Relaxed structures from a DFT study of SiH3 adsorbed on Si-terminated TiSi(210) (axes b < c < a)

They can include metastable forms and reference structures, such as a clean host or a free molecule. Learned potentials proposed many of the starting structures, and made any amorphous part.

A slab (H3Si33Ti32), relaxed in rev-vdW-DF2 with the first 36 atoms held:
68
Lattice="10.9641 0 0 -4.5495 8.8918 0 0 0 25" pbc="T T F"
Si -0.157 1.901 6
Si 4.657 3.206 6
Si -2.432 6.347 6
Si 2.382 7.652 6
Ti 2.087 3.151 6.142
Ti 6.984 4.295 6.142
Ti -0.188 7.597 6.142
Ti 4.709 8.741 6.142
Ti 1.447 0.019 6.636
Ti 6.344 1.162 6.636
Ti -0.828 4.465 6.636
Ti 4.069 5.608 6.636
Si 3.774 1.107 6.778
Si 8.588 2.413 6.778
Si 1.499 5.553 6.778
Si 6.313 6.859 6.778
Si 8.401 0.67 8.426
Si 2.251 1.975 8.426
Si 6.126 5.116 8.426
Si -0.024 6.421 8.426
Ti -0.319 1.92 8.568
Ti 4.578 3.064 8.568
Ti -2.594 6.366 8.568
Ti 2.303 7.51 8.568
Ti 7.73 3.234 9.062
Ti 1.663 4.377 9.062
Ti 5.455 7.68 9.062
Ti -0.612 8.823 9.062
Si 6.182 1.181 9.204
Si -0.907 4.322 9.204
Si 3.907 5.627 9.204
Si -3.182 8.768 9.204
Si -0.155 0.744 10.852
Si 3.72 3.885 10.852
Si -2.43 5.19 10.852
Si 1.445 8.331 10.852
Ti 8.233 0.697 11.035
Ti 2.184 1.81 11.034
Ti 5.951 5.141 11.042
Ti -0.095 6.259 11.037
Ti 5.304 1.995 11.521
Ti -0.754 3.146 11.502
Ti 3.04 6.449 11.507
Ti -3.023 7.586 11.507
Si 7.613 3.135 11.627
Si 1.527 4.338 11.619
Si 5.348 7.58 11.625
Si -0.758 8.773 11.63
Ti 1.327 8.28 13.34
Ti -0.207 0.622 13.352
Si 1.297 2.705 13.448
Ti 3.57 3.9 13.429
Ti -2.481 5.067 13.354
Si 6.198 3.921 13.52
Si -0.976 7.157 13.512
Si 3.915 8.365 13.51
Ti 2.941 0.816 13.807
Ti 7.942 1.918 13.764
Ti 0.672 5.276 13.751
Ti 5.607 6.358 13.773
Si 5.387 1.742 14.159
Si -0.898 3.196 14.194
Si 2.965 6.301 14.175
Si -3.208 7.626 14.197
H 3.269 3.991 15.356
Si 3.76 2.51 15.647
H 2.715 1.333 15.733
H 4.206 2.607 17.067

A slab (H3Si33Ti32), relaxed in rev-vdW-DF2 with the first 36 atoms held:
68
Lattice="10.9641 0 0 -4.5495 8.8918 0 0 0 25" pbc="T T F"
Si -0.157 1.901 6
Si 4.657 3.206 6
Si -2.432 6.347 6
Si 2.382 7.652 6
Ti 2.087 3.151 6.142
Ti 6.984 4.295 6.142
Ti -0.188 7.597 6.142
Ti 4.709 8.741 6.142
Ti 1.447 0.019 6.636
Ti 6.344 1.162 6.636
Ti -0.828 4.465 6.636
Ti 4.069 5.608 6.636
Si 3.774 1.107 6.778
Si 8.588 2.413 6.778
Si 1.499 5.553 6.778
Si 6.313 6.859 6.778
Si 8.401 0.67 8.426
Si 2.251 1.975 8.426
Si 6.126 5.116 8.426
Si -0.024 6.421 8.426
Ti -0.319 1.92 8.568
Ti 4.578 3.064 8.568
Ti -2.594 6.366 8.568
Ti 2.303 7.51 8.568
Ti 7.73 3.234 9.062
Ti 1.663 4.377 9.062
Ti 5.455 7.68 9.062
Ti -0.612 8.823 9.062
Si 6.182 1.181 9.204
Si -0.907 4.322 9.204
Si 3.907 5.627 9.204
Si -3.182 8.768 9.204
Si -0.155 0.744 10.852
Si 3.72 3.885 10.852
Si -2.43 5.19 10.852
Si 1.445 8.331 10.852
Ti 8.229 0.694 11.043
Ti 2.173 1.819 11.038
Ti 5.958 5.144 11.038
Ti -0.104 6.261 11.036
Ti 5.317 1.996 11.51
Ti -0.745 3.15 11.51
Ti 3.043 6.441 11.508
Ti -3.023 7.589 11.494
Si 7.618 3.133 11.627
Si 1.52 4.346 11.635
Si 5.344 7.578 11.62
Si -0.755 8.792 11.614
Ti -0.182 0.581 13.344
Ti 3.602 3.906 13.353
Ti -2.483 5.059 13.418
Ti 1.317 8.362 13.353
Si 1.359 2.702 13.499
Si 6.171 3.905 13.512
Si -0.961 7.177 13.461
Si 3.912 8.35 13.523
Ti 2.944 0.801 13.771
Ti 7.816 1.87 13.763
Ti 0.658 5.265 13.829
Ti 5.595 6.347 13.765
Si -0.913 2.997 14.115
Si 5.226 1.83 14.195
Si 2.974 6.271 14.182
Si -3.199 7.637 14.153
H -2.54 5.343 15.358
Si -1.12 4.697 15.654
H 0.183 5.609 15.713
H -1.269 4.314 17.088

A slab (H3Si33Ti32), relaxed in rev-vdW-DF2 with the first 36 atoms held:
68
Lattice="10.9641 0 0 -4.5495 8.8918 0 0 0 25" pbc="T T F"
Si -0.157 1.901 6
Si 4.657 3.206 6
Si -2.432 6.347 6
Si 2.382 7.652 6
Ti 2.087 3.151 6.142
Ti 6.984 4.295 6.142
Ti -0.188 7.597 6.142
Ti 4.709 8.741 6.142
Ti 1.447 0.019 6.636
Ti 6.344 1.162 6.636
Ti -0.828 4.465 6.636
Ti 4.069 5.608 6.636
Si 3.774 1.107 6.778
Si 8.588 2.413 6.778
Si 1.499 5.553 6.778
Si 6.313 6.859 6.778
Si 8.401 0.67 8.426
Si 2.251 1.975 8.426
Si 6.126 5.116 8.426
Si -0.024 6.421 8.426
Ti -0.319 1.92 8.568
Ti 4.578 3.064 8.568
Ti -2.594 6.366 8.568
Ti 2.303 7.51 8.568
Ti 7.73 3.234 9.062
Ti 1.663 4.377 9.062
Ti 5.455 7.68 9.062
Ti -0.612 8.823 9.062
Si 6.182 1.181 9.204
Si -0.907 4.322 9.204
Si 3.907 5.627 9.204
Si -3.182 8.768 9.204
Si -0.155 0.744 10.852
Si 3.72 3.885 10.852
Si -2.43 5.19 10.852
Si 1.445 8.331 10.852
Ti 8.235 0.691 11.035
Ti 2.183 1.819 11.03
Ti 5.956 5.136 11.039
Ti -0.106 6.272 11.047
Ti 5.325 1.994 11.504
Ti -0.756 3.145 11.489
Ti 3.043 6.451 11.503
Ti -3.016 7.591 11.509
Si 7.622 3.134 11.626
Si 1.522 4.354 11.618
Si 5.349 7.576 11.626
Si -0.753 8.796 11.662
Ti -0.218 0.612 13.354
Si 1.262 2.697 13.391
Ti 3.577 3.851 13.365
Ti -2.475 5.068 13.354
Ti 1.334 8.315 13.354
Si 6.19 3.904 13.53
Si -0.961 7.164 13.542
Si 3.907 8.34 13.528
Ti 7.901 1.891 13.759
Ti 0.674 5.256 13.788
Ti 5.608 6.34 13.77
Ti 2.968 0.881 13.883
Si 5.336 1.778 14.143
Si -0.917 3.173 14.187
Si 2.988 6.236 14.186
Si -3.2 7.615 14.187
H 2.714 1.275 15.789
Si 2.928 2.845 15.766
H 1.655 3.265 16.453
H 4.012 3.019 16.792

A slab (H3Si33Ti32), relaxed in rev-vdW-DF2 with the first 36 atoms held:
68
Lattice="10.9641 0 0 -4.5495 8.8918 0 0 0 25" pbc="T T F"
Si -0.157 1.901 6
Si 4.657 3.206 6
Si -2.432 6.347 6
Si 2.382 7.652 6
Ti 2.087 3.151 6.142
Ti 6.984 4.295 6.142
Ti -0.188 7.597 6.142
Ti 4.709 8.741 6.142
Ti 1.447 0.019 6.636
Ti 6.344 1.162 6.636
Ti -0.828 4.465 6.636
Ti 4.069 5.608 6.636
Si 3.774 1.107 6.778
Si 8.588 2.413 6.778
Si 1.499 5.553 6.778
Si 6.313 6.859 6.778
Si 8.401 0.67 8.426
Si 2.251 1.975 8.426
Si 6.126 5.116 8.426
Si -0.024 6.421 8.426
Ti -0.319 1.92 8.568
Ti 4.578 3.064 8.568
Ti -2.594 6.366 8.568
Ti 2.303 7.51 8.568
Ti 7.73 3.234 9.062
Ti 1.663 4.377 9.062
Ti 5.455 7.68 9.062
Ti -0.612 8.823 9.062
Si 6.182 1.181 9.204
Si -0.907 4.322 9.204
Si 3.907 5.627 9.204
Si -3.182 8.768 9.204
Si -0.155 0.744 10.852
Si 3.72 3.885 10.852
Si -2.43 5.19 10.852
Si 1.445 8.331 10.852
Ti 8.226 0.701 11.045
Ti 2.179 1.815 11.029
Ti 5.956 5.157 11.02
Ti -0.104 6.26 11.044
Ti 5.322 1.99 11.502
Ti -0.738 3.134 11.494
Ti 3.043 6.444 11.509
Ti -3.026 7.593 11.495
Si 7.63 3.136 11.624
Si 1.522 4.341 11.621
Si 5.343 7.587 11.633
Si -0.756 8.781 11.628
Ti -0.209 0.632 13.347
Ti 3.582 3.912 13.355
Si 6.12 3.912 13.396
Ti -2.508 5.039 13.444
Ti 1.305 8.36 13.356
Si 1.335 2.706 13.5
Si -0.976 7.16 13.528
Si 3.896 8.355 13.52
Ti 2.948 0.81 13.776
Ti 7.859 1.921 13.797
Ti 0.657 5.247 13.771
Ti 5.579 6.337 13.774
Si -0.885 3.118 14.148
Si 5.236 1.845 14.203
Si 2.952 6.277 14.19
Si -3.222 7.65 14.152
H -2.621 5.137 15.375
Si 7.704 3.735 15.742
H 6.395 4.183 16.343
H 8.588 3.392 16.916
